Relaxed surfaces of Mn3CrTe6 (P-31c)

Miller indices refer to the conventional cell with roughly a = 7.0 Å, c = 12.5 Å. A slab's termination, or an adsorbate's site, needn't be the most stable one. Unless it was free, the lattice is the bulk crystal's, which may come from another functional.

A (2-1-12) slab (8 Cr, 24 Mn and 48 Te atoms, net moment 120.1 μB), relaxed in r2SCAN:
80
Lattice="12.1471 0 0 0 14.1832 0 0 0 26.4715" pbc="T T F"
Te 2.049 3.226 7.551
Te 6.217 3.501 8.245
Te 9.985 3.503 8.277
Te 4.015 10.717 8.327
Te 8.233 10.706 8.281
Te 12.009 10.655 8.277
Te 3.982 7.161 8.645
Mn 8.082 1.669 8.811
Mn 0.025 1.859 8.814
Mn 4.072 1.857 8.806
Mn 10.093 8.828 8.814
Te 0.094 7.09 8.877
Te 8.036 7.061 8.935
Mn 2.015 9.074 8.864
Mn 6.079 9.093 8.873
Te 6.031 14.131 8.917
Te 10.163 14.114 8.911
Te 2.053 14.178 8.937
Cr 2.094 5.28 9.197
Cr 8.094 4.466 10.14
Cr 10.13 11.585 10.174
Mn 4.092 7.208 11.441
Te 4.057 2.07 11.538
Te 12.124 2.168 11.522
Mn 1.997 0.101 11.637
Te 8.078 2.122 11.636
Te 2.026 9.157 11.585
Te 6.087 9.243 11.583
Te 10.139 9.235 11.643
Mn 6.105 0.148 11.675
Mn 12.114 7.262 11.717
Mn 10.115 0.253 11.757
Mn 8.109 7.346 11.77
Te 2.026 5.334 11.916
Te 10.089 5.329 11.892
Te 6.119 5.362 11.913
Te 8.131 12.416 11.908
Te 4.067 12.431 12.023
Te 12.093 12.453 11.96
Cr 2.029 2.813 13.211
Cr 4.044 9.949 13.261
Te 2.006 0.33 14.449
Te 6.128 0.309 14.511
Te 10.09 0.346 14.563
Te 4.047 7.428 14.556
Te 8.132 7.433 14.579
Te 12.102 7.399 14.559
Mn 10.112 5.415 14.702
Mn 8.105 12.508 14.714
Te 8.081 3.526 14.829
Mn 6.107 5.499 14.755
Te 10.142 10.639 14.836
Mn 12.115 12.614 14.797
Mn 4.076 12.66 14.834
Te 12.134 3.518 14.889
Te 4.047 3.605 14.886
Te 6.096 10.594 14.949
Te 2.016 10.691 14.934
Mn 1.982 5.554 15.03
Cr 8.091 1.176 16.297
Cr 10.127 8.295 16.332
Cr 3.98 7.481 17.274
Te 10.185 5.701 17.537
Te 4.02 12.767 17.534
Mn 4.059 3.687 17.608
Mn 12.141 3.669 17.598
Te 5.98 5.671 17.595
Te 0.043 12.814 17.555
Te 8.058 12.831 17.561
Mn 8.128 3.933 17.658
Mn 2.002 10.905 17.666
Mn 6.049 10.903 17.658
Mn 10.139 11.093 17.66
Te 2.092 5.6 17.827
Te 2.058 2.045 18.145
Te 6.212 2.106 18.195
Te 9.987 2.055 18.19
Te 8.235 9.259 18.195
Te 12.004 9.261 18.227
Te 4.025 9.536 18.92

A (2-1-12) slab (8 Cr, 24 Mn and 48 Te atoms, net moment 120.2 μB), relaxed in r2SCAN with the first 40 atoms held:
80
Lattice="12.1471 0 0 0 14.1832 0 0 0 25.223" pbc="T T F"
Cr 10.123 0.945 10.188
Cr 8.098 8.037 10.188
Te 8.073 5.563 11.436
Te 10.148 12.654 11.436
Te 4.036 5.53 11.494
Te 0.038 5.552 11.455
Te 2.037 12.622 11.494
Te 6.036 12.644 11.455
Mn 2.025 3.528 11.657
Mn 6.074 3.624 11.712
Mn 4.049 10.62 11.657
Mn 0 10.715 11.712
Mn 10.123 3.72 11.766
Mn 8.098 10.811 11.766
Te 8.111 1.718 11.93
Te 10.11 8.809 11.93
Te 4.074 1.685 11.987
Te 12.109 1.696 11.968
Te 1.999 8.777 11.987
Te 6.112 8.787 11.968
Cr 2.025 6.303 13.236
Cr 4.049 13.394 13.236
Te 1.999 3.829 14.484
Te 6.112 3.818 14.503
Te 10.11 3.796 14.542
Te 4.074 10.92 14.484
Te 8.111 10.888 14.542
Te 12.109 10.91 14.503
Mn 8.098 1.794 14.705
Mn 10.123 8.886 14.705
Mn 0 1.89 14.76
Mn 4.049 1.986 14.814
Mn 6.074 8.982 14.76
Mn 2.025 9.077 14.814
Te 8.073 7.043 15.035
Te 0.038 7.053 15.016
Te 4.036 7.075 14.978
Te 6.036 14.145 15.016
Te 10.148 14.134 15.035
Te 2.037 14.167 14.978
Te 2.072 6.563 7.408
Te 4.002 13.655 7.408
Te 8.241 0.006 8.263
Te 6.193 6.981 8.257
Te 9.979 7.098 8.263
Te 12.027 14.073 8.257
Mn 8.131 5.179 8.719
Mn 12.119 5.375 8.73
Mn 10.089 12.27 8.719
Mn 6.101 12.466 8.73
Te 10.185 3.395 8.837
Mn 4.075 5.27 8.761
Te 8.036 10.486 8.837
Mn 1.998 12.361 8.761
Te 2.174 3.251 8.927
Te 6.006 3.328 8.88
Te 3.9 10.342 8.927
Te 0.067 10.419 8.88
Cr 4.116 1.36 9.254
Cr 1.958 8.452 9.254
Cr 8.102 4.653 16.358
Cr 10.119 11.745 16.358
Te 0.08 2.076 17.549
Te 5.994 9.168 17.549
Te 4.017 1.997 17.616
Te 8.048 2.119 17.588
Te 2.056 9.089 17.616
Te 10.173 9.211 17.588
Mn 2.021 0.146 17.67
Mn 6.047 0.181 17.69
Mn 4.053 7.237 17.67
Mn 0.026 7.273 17.69
Mn 10.149 0.384 17.761
Mn 8.072 7.475 17.761
Te 9.986 5.634 18.239
Te 8.235 12.726 18.239
Te 6.205 5.617 18.256
Te 2.026 5.655 18.328
Te 4.047 12.746 18.328
Te 12.016 12.709 18.256

A (0001) slab (4 Cr, 12 Mn and 24 Te atoms, net moment 60 μB), relaxed in r2SCAN:
40
Lattice="7.0131 0 0 0 12.1471 0 0 0 26.608" pbc="T T F"
Cr 3.552 10.126 7.407
Te 4.696 0 8.644
Te 4.647 8.076 8.631
Te 1.205 10.149 8.591
Te 1.129 2.101 8.745
Te 1.139 5.989 8.74
Te 4.685 4.06 8.783
Mn 0.046 8.074 10.102
Mn 0.054 0.037 10.195
Mn 3.45 2.048 10.162
Mn 3.444 6.033 10.231
Mn 6.984 4.051 10.294
Mn 3.525 10.125 10.358
Te 5.933 10.108 11.721
Te 2.335 0.008 11.815
Te 5.77 2.012 11.761
Te 5.819 6.105 11.754
Te 2.362 8.071 11.792
Te 2.287 4.052 11.857
Cr 3.486 2.023 13.323
Cr 0.021 8.096 13.285
Te 1.144 1.998 14.816
Te 1.171 6.081 14.793
Te 4.75 8.086 14.847
Te 1.22 10.125 14.751
Te 4.701 0.031 14.854
Te 4.587 4.035 14.887
Mn 6.995 4.052 16.25
Mn 3.535 10.124 16.314
Mn 3.453 6.111 16.413
Mn 0.057 8.122 16.446
Mn 0.063 12.106 16.377
Mn 3.461 2.001 16.506
Te 5.835 10.134 17.825
Te 2.377 8.175 17.863
Te 2.368 12.063 17.868
Te 5.872 2.002 17.977
Te 2.302 4.076 18.017
Te 5.824 6.074 17.964
Cr 6.968 4.052 19.201

A (2-1-11) slab (8 Cr, 24 Mn and 48 Te atoms, net moment 120.2 μB), relaxed in r2SCAN with the first 30 atoms held:
80
Lattice="12.1471 0 0 6.0735 12.817 0 0 0 27.6564" pbc="T T F"
Mn 14.172 4.864 11.326
Mn 6.074 4.969 11.356
Mn 10.123 5.075 11.386
Te 8.111 3.17 12.021
Te 4.074 3.152 12.085
Te 12.109 3.158 12.064
Cr 14.172 7.934 12.199
Te 12.109 12.71 12.335
Te 16.222 12.716 12.314
Te 8.111 12.698 12.377
Mn 10.123 10.792 13.012
Mn 6.074 10.898 13.042
Mn 14.172 11.004 13.072
Te 12.185 9.086 13.75
Te 16.183 9.099 13.708
Te 8.073 9.081 13.771
Cr 4.049 1.046 13.886
Te 6.112 5.822 14.021
Te 14.146 5.828 14
Te 10.11 5.81 14.064
Mn 8.098 3.904 14.699
Mn 12.147 4.01 14.729
Mn 4.049 4.116 14.759
Te 2.037 2.21 15.394
Te 6.036 2.198 15.436
Te 10.148 2.192 15.457
Cr 8.098 6.975 15.572
Te 14.184 11.739 15.75
Te 6.036 11.751 15.708
Te 10.148 11.757 15.687
Te 6.237 7.424 7.243
Te 9.948 7.483 7.248
Te 14.21 7.454 7.26
Te 4.017 0.088 8.119
Mn 8.111 5.736 8.193
Mn 4.063 6.013 8.192
Mn 12.14 6.058 8.194
Te 2.106 4.138 8.616
Te 5.954 4.072 8.662
Te 10.203 4.096 8.676
Te 8.239 0.587 8.822
Te 12.015 0.62 8.836
Cr 8.094 8.652 8.918
Cr 3.992 2.343 9.477
Mn 16.205 11.722 9.703
Mn 12.132 11.902 9.699
Mn 8.102 11.971 9.746
Te 10.073 10.023 10.291
Te 14.143 10.033 10.313
Te 6.156 10.059 10.273
Cr 10.117 1.943 10.481
Te 4.069 6.806 10.786
Te 12.114 6.888 10.764
Te 8.072 6.815 10.873
Mn 16.209 9.882 16.389
Mn 8.065 10.02 16.513
Mn 12.154 9.982 16.457
Te 14.163 8.111 16.9
Te 6.021 8.02 17.002
Te 10.142 8.108 16.963
Cr 10.115 0.157 17.288
Te 12.268 4.829 17.521
Te 8.058 4.865 17.461
Te 3.983 4.804 17.59
Mn 2.032 2.876 17.996
Mn 6.063 2.955 18.043
Mn 10.139 3.192 18.073
Te 12.016 1.464 18.939
Cr 14.191 6.281 18.869
Te 4.043 1.474 18.972
Te 8.246 1.504 18.95
Te 12.03 10.795 19.092
Te 16.263 10.824 19.092
Te 8.113 10.672 19.182
Mn 6.084 8.899 19.552
Mn 10.127 8.877 19.567
Mn 14.136 9.209 19.561
Te 8.089 7.45 20.496
Te 3.872 7.518 20.515
Te 12.317 7.49 20.519

A (11-20) slab (6 Cr, 18 Mn and 36 Te atoms, net moment 90 μB), relaxed in r2SCAN:
60
Lattice="12.1471 0 0 0 12.328 0 0 0 23.6892" pbc="T T F"
Te 8.305 1.213 7.075
Te 11.973 1.303 7.12
Te 3.842 7.377 7.075
Te 0.174 7.467 7.12
Te 4.071 1.651 7.285
Te 8.076 7.815 7.285
Mn 6.083 0.21 8.389
Mn 2.052 0.33 8.425
Cr 10.09 2.859 8.412
Mn 6.064 6.374 8.389
Mn 10.095 6.494 8.425
Cr 2.057 9.023 8.412
Mn 2.01 5.981 8.459
Mn 10.137 12.145 8.459
Te 8.174 4.669 9.162
Te 3.973 10.833 9.162
Te 4.118 4.52 9.394
Te 11.96 4.655 9.366
Te 8.029 10.684 9.394
Te 0.187 10.819 9.366
Te 10.108 1.515 10.779
Te 2.03 1.617 10.816
Te 6.111 1.562 10.754
Te 2.039 7.679 10.779
Te 6.036 7.726 10.754
Te 10.117 7.781 10.816
Mn 8.087 6.057 11.694
Mn 4.06 12.221 11.694
Mn 0 0 11.845
Cr 4.097 3.082 11.845
Mn 0 6.164 11.845
Cr 8.05 9.246 11.845
Mn 8.087 0.107 11.996
Mn 4.06 6.271 11.996
Te 2.03 4.547 12.874
Te 6.111 4.602 12.936
Te 10.108 4.649 12.91
Te 10.117 10.711 12.874
Te 2.039 10.813 12.91
Te 6.036 10.766 12.936
Te 11.96 1.509 14.324
Te 4.118 1.644 14.295
Te 0.187 7.673 14.324
Te 8.029 7.808 14.295
Te 8.174 1.495 14.527
Te 3.973 7.659 14.527
Mn 2.01 0.183 15.23
Mn 10.137 6.347 15.23
Cr 10.09 3.305 15.277
Mn 2.052 5.834 15.264
Mn 6.083 5.954 15.3
Cr 2.057 9.469 15.277
Mn 10.095 11.998 15.264
Mn 6.064 12.118 15.3
Te 4.071 4.513 16.404
Te 8.076 10.677 16.404
Te 11.973 4.861 16.569
Te 8.305 4.951 16.614
Te 0.174 11.025 16.569
Te 3.842 11.115 16.614
